Relaxed surfaces of PtLiAl2 (Fm-3m)

Miller indices refer to the conventional cell with roughly a = 6.0 Å. A slab's termination, or an adsorbate's site, needn't be the most stable one. Unless it was free, the lattice is the bulk crystal's, which may come from another functional.

A (111) slab (16 Al, 8 Li and 8 Pt atoms), relaxed in PBEsol:
32
Lattice="4.2693 0 0 0 7.3946 0 0 0 28.1635" pbc="T T F"
Li 0 2.483 7.029
Al 2.135 1.16 8.128
Al 0 5.014 8.099
Pt 2.135 3.677 8.829
Pt 0 0.036 8.952
Al 2.135 6.15 9.596
Al 0 2.489 9.719
Li 2.135 1.203 10.666
Li 0 4.977 10.663
Al 2.135 3.703 11.42
Al 0 0.009 11.498
Pt 0 2.486 12.349
Pt 2.135 6.153 12.344
Al 2.135 1.234 13.216
Al 0 4.94 13.214
Li 2.135 3.694 14.046
Li 0 0.003 14.118
Al 0 2.464 14.948
Al 2.135 6.152 14.949
Pt 2.135 1.211 15.814
Pt 0 4.938 15.819
Al 2.135 3.688 16.665
Al 0 7.389 16.744
Li 0 2.495 17.497
Li 2.135 6.115 17.5
Al 2.135 1.208 18.444
Al 0 4.942 18.567
Pt 2.135 3.661 19.212
Pt 0 0.02 19.334
Al 0 2.537 20.036
Al 2.135 6.078 20.064
Li 2.135 1.214 21.135

A (111) slab (8 Al, 4 Li and 4 Pt atoms), relaxed in PBEsol with the first 6 atoms held:
16
Lattice="4.2693 0 0 -2.1346 3.6973 0 0 0 27.292" pbc="T T F"
Al 0 0 11.467
Pt 0 2.465 12.339
Al 2.135 1.232 13.21
Li 0 0 14.082
Al 0 2.465 14.953
Pt 2.135 1.232 15.825
Li 0 2.465 7.046
Al 2.135 1.232 8.189
Pt 0 0 8.835
Al 0 2.465 9.721
Li 2.135 1.232 10.701
Al 0 0 16.659
Li 0 2.465 17.488
Al 2.135 1.232 18.589
Pt 0 0 19.191
Al 0 2.465 20.004

A (110) slab (14 Al, 7 Li and 7 Pt atoms), relaxed in PBEsol:
28
Lattice="4.2693 0 0 0 6.0377 0 0 0 27.0279" pbc="T T F"
Li 0 3.019 6.081
Al 2.135 1.492 7.125
Al 2.135 4.546 7.125
Pt 0 0 7.232
Al 0 1.578 9.157
Al 0 4.46 9.157
Li 2.135 0 9.29
Pt 2.135 3.019 9.348
Li 0 3.019 11.35
Pt 0 0 11.366
Al 2.135 1.494 11.394
Al 2.135 4.544 11.394
Li 2.135 0 13.514
Al 0 1.506 13.514
Pt 2.135 3.019 13.514
Al 0 4.532 13.514
Al 2.135 1.494 15.634
Al 2.135 4.544 15.634
Pt 0 0 15.662
Li 0 3.019 15.678
Li 2.135 0 17.738
Pt 2.135 3.019 17.679
Al 0 1.578 17.871
Al 0 4.46 17.871
Pt 0 0 19.796
Al 2.135 1.492 19.903
Al 2.135 4.546 19.903
Li 0 3.019 20.946

A (331) slab (32 Al, 16 Li and 16 Pt atoms), relaxed in PBEsol:
64
Lattice="8.5386 0 0 2.1346 9.3047 0 0 0 25.3011" pbc="T T F"
Li 4.268 2.996 7.032
Li 6.4 6.057 7.447
Li 2.139 6.121 7.511
Al 2.086 1.355 7.589
Al 6.452 1.351 7.586
Pt 4.272 0.018 7.954
Pt 2.133 9.225 8.012
Al 4.293 7.832 8.185
Al 8.516 7.808 8.188
Al 8.534 4.92 8.828
Al 4.273 4.985 8.893
Pt 2.161 3.472 9.151
Pt 6.376 3.463 9.16
Al 8.539 2.055 9.371
Al 4.268 1.987 9.517
Li 2.099 0.475 9.972
Li 6.438 0.477 9.967
Al 2.131 8.215 10.239
Al 6.406 8.246 10.187
Pt 4.277 6.874 10.701
Pt 8.529 6.862 10.704
Al 2.13 5.413 10.831
Al 6.407 5.411 10.829
Li 8.537 3.907 11.248
Li 4.27 3.919 11.28
Al 2.129 2.477 11.571
Al 6.407 2.472 11.585
Pt 8.539 1.019 11.929
Pt 4.268 1.013 11.953
Al 4.266 8.877 12.301
Al 8.543 8.882 12.301
Li 6.403 7.363 12.63
Li 2.135 7.329 12.671
Al 4.272 5.815 13
Al 8.535 5.81 13
Pt 2.136 4.374 13.348
Pt 6.404 4.368 13.372
Al 4.275 2.91 13.73
Al 8.536 2.914 13.716
Li 2.134 1.468 14.021
Li 6.405 1.48 14.053
Al 2.132 9.281 14.472
Al 6.408 9.278 14.47
Pt 4.262 7.818 14.6
Pt 8.548 7.829 14.597
Al 2.132 6.446 15.114
Al 6.408 6.477 15.063
Li 4.305 4.912 15.329
Li 8.504 4.91 15.334
Al 2.136 3.4 15.784
Al 6.404 3.332 15.93
Pt 8.567 1.924 16.141
Pt 4.243 1.915 16.15
Al 2.131 0.402 16.408
Al 6.408 0.467 16.474
Al 4.246 6.86 17.116
Al 8.561 6.884 17.113
Pt 2.132 5.369 17.347
Pt 6.406 5.466 17.29
Al 4.317 4.032 17.712
Al 8.49 4.035 17.715
Li 6.4 8.57 17.79
Li 2.139 8.635 17.854
Li 2.136 2.391 18.269

A (221) slab (22 Al, 11 Li and 11 Pt atoms), relaxed in PBEsol:
44
Lattice="4.2693 0 0 0 12.8079 0 0 0 25.2891" pbc="T T F"
Al 2.135 1.371 7.293
Li 2.135 6.45 7.49
Li 0 9.604 7.634
Pt 0 12.78 7.813
Al 2.135 11.391 8.126
Al 0 4.864 8.224
Pt 2.135 3.553 8.714
Al 0 2.159 9.041
Al 2.135 8.616 9.134
Pt 0 7.155 9.505
Li 2.135 0.704 9.739
Al 2.135 5.732 10.093
Al 0 12.019 10.142
Li 0 4.215 10.713
Pt 2.135 10.699 10.727
Al 0 9.267 11.004
Al 2.135 2.838 11.158
Li 2.135 7.85 11.626
Pt 0 1.442 11.69
Al 0 6.417 12.047
Al 2.135 0.038 12.152
Pt 2.135 4.981 12.645
Li 0 11.385 12.645
Al 2.135 9.924 13.138
Al 0 3.544 13.242
Pt 0 8.52 13.599
Li 2.135 2.112 13.663
Al 2.135 7.124 14.131
Al 0 0.695 14.285
Li 0 5.747 14.576
Pt 2.135 12.07 14.563
Al 0 10.75 15.147
Al 2.135 4.23 15.196
Li 2.135 9.258 15.55
Pt 0 2.807 15.784
Al 2.135 1.346 16.155
Al 0 7.803 16.248
Pt 2.135 6.409 16.575
Al 0 5.098 17.065
Al 2.135 11.378 17.163
Pt 0 9.99 17.476
Li 0 0.358 17.655
Li 2.135 3.512 17.799
Al 2.135 8.591 17.997
